Relaxed point defects in SnS2 (Fd-3m)

Each is one defect in a periodic cell, named by the atoms that it adds and removes. Nearby atoms may have rearranged, and its site needn't be the most stable one. Unless it was free, the lattice is the bulk crystal's, which may come from another functional.

Sc in place of one Sn atom (S32ScSn15, charge -1), relaxed in r2SCAN:
48
Lattice="0 10.4399 0 -10.4399 0 0 0 0 10.4399" pbc="T T T"
S -7.821 0.04 0.042
S -10.394 2.614 0.044
Sn -7.851 2.583 0
S -2.644 5.258 0.026
S -5.176 7.79 0.028
S -10.391 0.043 2.613
Sn -7.851 0.005 2.581
Sn -10.43 2.583 2.583
S -7.847 2.588 2.578
S -2.577 2.646 2.642
Sn -2.602 5.223 2.598
S -0.029 5.185 2.647
S -5.184 5.25 2.583
Sn -5.212 7.832 2.6
S -2.634 7.802 2.572
S -7.791 7.859 2.641
S -5.249 10.406 2.648
Sn -5.214 0.001 5.216
S -5.182 2.588 5.249
Sn -2.604 2.605 5.215
S -0.031 2.65 5.182
Sn -10.435 5.218 5.215
S -2.582 5.184 5.179
S -7.85 5.252 5.25
S -10.4 7.786 5.249
Sn -7.828 7.83 5.214
S -5.249 7.855 5.181
S -7.782 10.402 5.181
S -2.646 0.032 5.251
S -5.182 0.028 7.785
Sn -5.219 2.601 7.828
S -2.642 2.579 7.788
Sn -7.831 5.216 7.829
S -10.405 5.252 7.784
S -7.855 7.793 7.787
Sn -0.002 7.854 7.849
Sn -2.58 10.432 7.85
S -0.041 10.394 7.813
S -7.796 2.638 7.858
S -5.25 5.182 7.852
S -2.585 7.85 7.852
S -5.253 2.651 10.4
S -7.784 5.181 10.402
Sn -5.214 5.22 10.437
S -0.036 7.819 10.389
Sn -2.579 7.856 10.43
Sc -10.438 10.437 10.433
S -2.615 10.399 10.389

Sc in place of one Sn atom (S32ScSn15, charge +1), loosely relaxed in r2SCAN:
48
Lattice="0 10.4399 0 -10.4399 0 0 0 0 10.4399" pbc="T T T"
Sn -7.811 2.674 0.01
S -5.228 2.688 0.01
S -7.704 0.071 0.069
S -2.626 5.277 0.066
S -5.043 7.896 0.101
Sn -2.447 7.824 0.163
S -2.165 0.042 0.687
S -0.703 10.392 2.158
Sn -0.18 2.605 2.445
S -8.021 2.468 2.6
S -2.736 2.707 2.613
S -0.063 5.155 2.628
S -5.237 5.282 2.588
Sn -5.181 7.817 2.646
S -7.803 7.921 2.613
Sn -7.552 10.437 2.557
S -5.116 0.002 2.688
Sn -2.656 5.222 2.66
S -2.606 7.735 2.724
S -0.105 2.545 5.048
S -2.692 0.016 5.111
S -7.849 10.397 5.126
Sn -2.648 2.631 5.191
Sn -10.406 5.152 5.19
S -7.833 5.227 5.22
S -2.561 5.166 5.241
S 0.001 7.744 5.231
Sn -7.875 7.804 5.204
S -5.29 7.879 5.207
Sn -5.272 0.007 5.265
S -5.211 2.574 5.302
Sn -2.556 10.415 7.548
S -0.07 10.363 7.691
S -5.118 0.031 7.842
S -2.615 2.497 7.804
S -10.398 5.181 7.755
Sn -7.811 5.215 7.808
S -7.879 7.797 7.766
Sn -0.022 7.76 7.811
S -7.769 2.631 7.873
Sn -5.205 2.631 7.887
S -5.222 5.212 7.857
S -2.616 7.943 8.006
Sc -10.205 0.006 10.189
S -10.379 7.812 10.338
S -10.344 2.619 10.375
S -7.756 5.253 10.394
Sn -5.187 5.281 10.431

Sc in place of one Sn atom (S32ScSn15, charge +3), relaxed in r2SCAN:
48
Lattice="0 10.4399 0 -10.4399 0 0 0 0 10.4399" pbc="T T T"
Sn -7.784 2.657 0.006
S -5.206 2.662 0.011
S -7.749 0.056 0.083
S -2.613 5.229 0.069
Sn -2.547 7.724 0.133
S -5.086 7.864 0.08
S -2.189 0.048 0.725
S -0.82 10.317 2.165
Sn -0.038 2.794 2.466
Sn -7.535 0.009 2.568
S -7.936 2.508 2.601
S -2.61 2.677 2.574
S -5.247 5.236 2.586
S -0.055 5.277 2.632
S -7.816 7.917 2.609
Sn -2.674 5.218 2.687
S -2.633 7.732 2.691
Sn -5.209 7.791 2.651
S -5.095 10.421 2.676
S -0.072 2.552 5.024
S -2.682 0.011 5.083
S -7.864 10.397 5.116
Sn -2.635 2.614 5.19
Sn -10.425 5.165 5.221
S -7.859 5.234 5.227
S -0.006 7.749 5.218
Sn -7.874 7.8 5.202
S -5.298 7.849 5.205
S -5.189 2.549 5.283
S -2.582 5.15 5.251
Sn -5.279 10.416 5.262
Sn -2.569 10.403 7.529
S -0.076 10.38 7.714
S -5.115 0.004 7.847
S -2.599 2.494 7.787
S -10.393 5.197 7.778
Sn -7.793 5.21 7.809
Sn -10.43 7.771 7.791
S -7.874 7.803 7.771
S -7.768 2.622 7.884
Sn -5.197 2.618 7.872
S -5.206 5.194 7.857
S -2.592 7.917 7.994
Sc -10.223 0.114 10.191
S -10.341 2.672 10.42
S -7.752 5.229 10.401
Sn -5.195 5.246 10.426
S -0.037 7.945 10.37

Sc in place of one Sn atom (S32ScSn15, atomic moments summing to 0.7 μB), relaxed in r2SCAN:
48
Lattice="0 10.4399 0 -10.4399 0 0 0 0 10.4399" pbc="T T T"
S -7.833 0.063 0.049
S -10.371 2.606 0.045
Sn -7.816 2.621 0
S -2.642 5.239 0.026
S -5.194 7.792 0.031
S -10.383 0.048 2.608
Sn -7.838 0.015 2.609
Sn -10.417 2.594 2.604
S -7.835 2.598 2.575
S -2.562 2.635 2.636
Sn -2.597 5.221 2.604
S -0.022 5.189 2.641
S -5.181 5.254 2.574
Sn -5.215 7.839 2.609
S -2.639 7.796 2.563
S -7.8 7.871 2.637
S -5.243 10.414 2.638
S -2.648 0.024 5.237
S -5.168 2.581 5.248
Sn -2.588 2.593 5.214
S -0.018 2.648 5.193
Sn -10.436 5.218 5.215
S -2.58 5.174 5.18
S -7.852 5.265 5.249
S -10.411 7.789 5.236
Sn -7.841 7.846 5.213
S -5.261 7.852 5.185
S -7.788 10.415 5.197
Sn -5.218 10.436 5.212
S -5.186 0.028 7.787
Sn -5.22 2.603 7.825
S -2.635 2.563 7.79
S -10.407 5.248 7.789
Sn -7.833 5.215 7.826
S -7.87 7.802 7.791
Sn -0.015 7.843 7.825
Sn -2.591 10.419 7.825
S -0.047 10.388 7.824
S -7.797 2.64 7.867
S -5.248 5.188 7.855
S -2.596 7.837 7.856
S -5.237 2.647 10.404
S -7.787 5.198 10.405
Sn -5.214 5.219 10.434
Sn -2.615 7.817 10.429
S -0.06 7.832 10.385
Sc -10.438 10.439 10.435
S -2.602 10.373 10.384

Sc in place of one Sn atom (S32ScSn15, charge +2, atomic moments summing to 0.7 μB), loosely relaxed in r2SCAN:
48
Lattice="0 10.4399 0 -10.4399 0 0 0 0 10.4399" pbc="T T T"
Sn -7.797 2.666 0.008
S -5.224 2.669 -0.001
S -7.738 0.06 0.079
S -2.627 5.233 0.057
Sn -2.516 7.727 0.146
S -5.063 7.872 0.093
S -2.152 0.026 0.732
S -0.764 10.346 2.189
Sn -0.096 2.722 2.464
Sn -7.536 0.007 2.568
S -7.971 2.497 2.599
S -2.663 2.678 2.603
S -0.057 5.227 2.626
S -5.25 5.255 2.581
S -7.821 7.926 2.6
Sn -2.672 5.209 2.675
S -2.633 7.722 2.705
Sn -5.209 7.801 2.66
S -5.093 10.433 2.673
S -0.087 2.552 5.037
S -2.675 0.012 5.086
S -7.845 10.409 5.122
Sn -2.638 2.617 5.202
Sn -10.42 5.168 5.203
S -2.576 5.151 5.247
S -7.849 5.251 5.222
S -10.431 7.756 5.22
Sn -7.865 7.819 5.19
S -5.288 7.857 5.22
S -5.195 2.557 5.277
Sn -5.265 10.427 5.259
Sn -2.566 10.415 7.535
S -0.072 10.377 7.726
S -5.12 0.01 7.838
S -2.596 2.499 7.805
S -10.399 5.192 7.766
Sn -7.802 5.211 7.804
S -7.882 7.8 7.756
Sn -0.007 7.769 7.792
S -7.764 2.625 7.885
Sn -5.193 2.615 7.866
S -5.213 5.195 7.851
S -2.606 7.934 8.004
Sc -10.206 0.087 10.197
S -10.347 2.65 10.404
S -7.766 5.242 10.396
Sn -5.203 5.254 10.421
S -0.01 7.915 10.351
